Relaxed crystal structures

Sr2SnS5 (P21212), relaxed in HSE06:
{"group": "P2_12_12", "cell": {"a": 11.73, "b": 15.84, "c": 4.1}, "sites": [["Sr", "4c", 0.1229, 0.1795, 0.4898], ["Sr", "4c", 0.249, 0.9305, 0.4752], ["Sn", "4c", 0.0632, 0.6309, 0.9433], ["S", "2a", 0, 0, 0.263], ["S", "2b", 0, 0.5, 0.6066], ["S", "4c", 0.0512, 0.8974, 0.988], ["S", "4c", 0.1127, 0.7261, 0.4928], ["S", "4c", 0.134, 0.3228, 0.0173], ["S", "4c", 0.2499, 0.0698, 0.9691]]}

SrS3 (Aea2), relaxed in HSE06:
{"group": "Aea2", "cell": {"a": 6.987, "b": 8.085, "c": 7.209}, "sites": [["Sr", "4a", 0, 0, 0], ["S", "4a", 0, 0, 0.4654], ["S", "8b", 0.1407, 0.1634, 0.639]]}

BaSnS2 (P21/c), relaxed in HSE06:
{"group": "P2_1/c", "cell": {"a": 6.129, "b": 12.356, "c": 6.293, "beta": 95.64}, "sites": [["Ba", "4e", 0.0514, 0.1218, 0.257], ["Sn", "4e", 0.4682, 0.6323, 0.713], ["S", "4e", 0.116, 0.1241, 0.7617], ["S", "4e", 0.4394, 0.6638, 0.1186]]}

In2Sn3S7 (P21/m), relaxed in HSE06:
{"group": "P2_1/m", "cell": {"a": 11.488, "b": 3.782, "c": 13.268, "beta": 105.45}, "sites": [["In", "2e", 0.0191, 0.25, 0.1237], ["In", "2e", 0.9691, 0.25, 0.6084], ["Sn", "2e", 0.302, 0.25, -0.0191], ["Sn", "2e", 0.3378, 0.25, 0.7174], ["Sn", "2e", 0.3897, 0.25, 0.3897], ["S", "2e", 0.104, 0.25, 0.8185], ["S", "2e", 0.1561, 0.25, 0.3276], ["S", "2e", 0.5877, 0.25, 0.7309], ["S", "2e", 0.6047, 0.25, 0.1295], ["S", "2e", 0.6189, 0.25, 0.4752], ["S", "2e", 0.8606, 0.25, 0.9396], ["S", "2e", 0.8849, 0.25, 0.4103]]}

SnS2 (Fd-3m), relaxed in HSE06:
{"group": "Fd-3m", "origin": 2, "cell": {"a": 10.422}, "sites": [["Sn", "16c", 0, 0, 0], ["S", "32e", 0.2462, 0.2462, 0.2462]]}

SrEr2S4 (Pnma), relaxed in HSE06:
{"group": "Pnma", "cell": {"a": 11.965, "b": 3.95, "c": 14.216}, "sites": [["Sr", "4c", 0.2412, 0.25, 0.1626], ["Er", "4c", 0.0649, 0.25, 0.3894], ["Er", "4c", 0.0819, 0.25, 0.8997], ["S", "4c", 0.0867, 0.25, 0.5773], ["S", "4c", 0.2941, 0.25, 0.8283], ["S", "4c", 0.3723, 0.25, 0.5276], ["S", "4c", 0.4749, 0.25, 0.2841]]}

Sr2SnO4 (I4/mmm), relaxed in HSE06:
{"group": "I4/mmm", "cell": {"a": 4.055, "c": 12.583}, "sites": [["Sr", "4e", 0, 0, 0.3536], ["Sn", "2a", 0, 0, 0], ["O", "4c", 0, 0.5, 0], ["O", "4e", 0, 0, 0.1632]]}

Sr3B2S6 (C2/c), relaxed in HSE06:
{"group": "C2/c", "cell": {"a": 10.266, "b": 6.645, "c": 15.54, "beta": 102.19}, "sites": [["Sr", "4e", 0, 0.0154, 0.25], ["Sr", "8f", 0.1627, 0.4887, 0.5869], ["B", "8f", 0.1391, 0.4016, 0.8645], ["S", "8f", 0.075, 0.2076, 0.9284], ["S", "8f", 0.111, 0.3382, 0.3926], ["S", "8f", 0.2224, 0.3104, 0.7804]]}

Ba2SnS4 (P21/c), relaxed in HSE06:
{"group": "P2_1/c", "cell": {"a": 8.606, "b": 8.594, "c": 12.019, "beta": 112.41}, "sites": [["Ba", "4e", 0.0417, 0.1976, 0.3525], ["Ba", "4e", 0.4331, 0.1236, 0.1683], ["Sn", "4e", 0.2979, 0.6877, 0.9886], ["S", "4e", 0.0877, 0.6189, 0.4433], ["S", "4e", 0.2445, 0.0148, 0.6069], ["S", "4e", 0.2685, 0.6004, 0.793], ["S", "4e", 0.4322, 0.195, 0.905]]}

BaSrS2 (P4/mmm), relaxed in HSE06:
{"group": "P4/mmm", "cell": {"a": 4.414, "c": 6.245}, "sites": [["Ba", "1a", 0, 0, 0], ["Sr", "1d", 0.5, 0.5, 0.5], ["S", "1c", 0.5, 0.5, 0], ["S", "1b", 0, 0, 0.5]]}
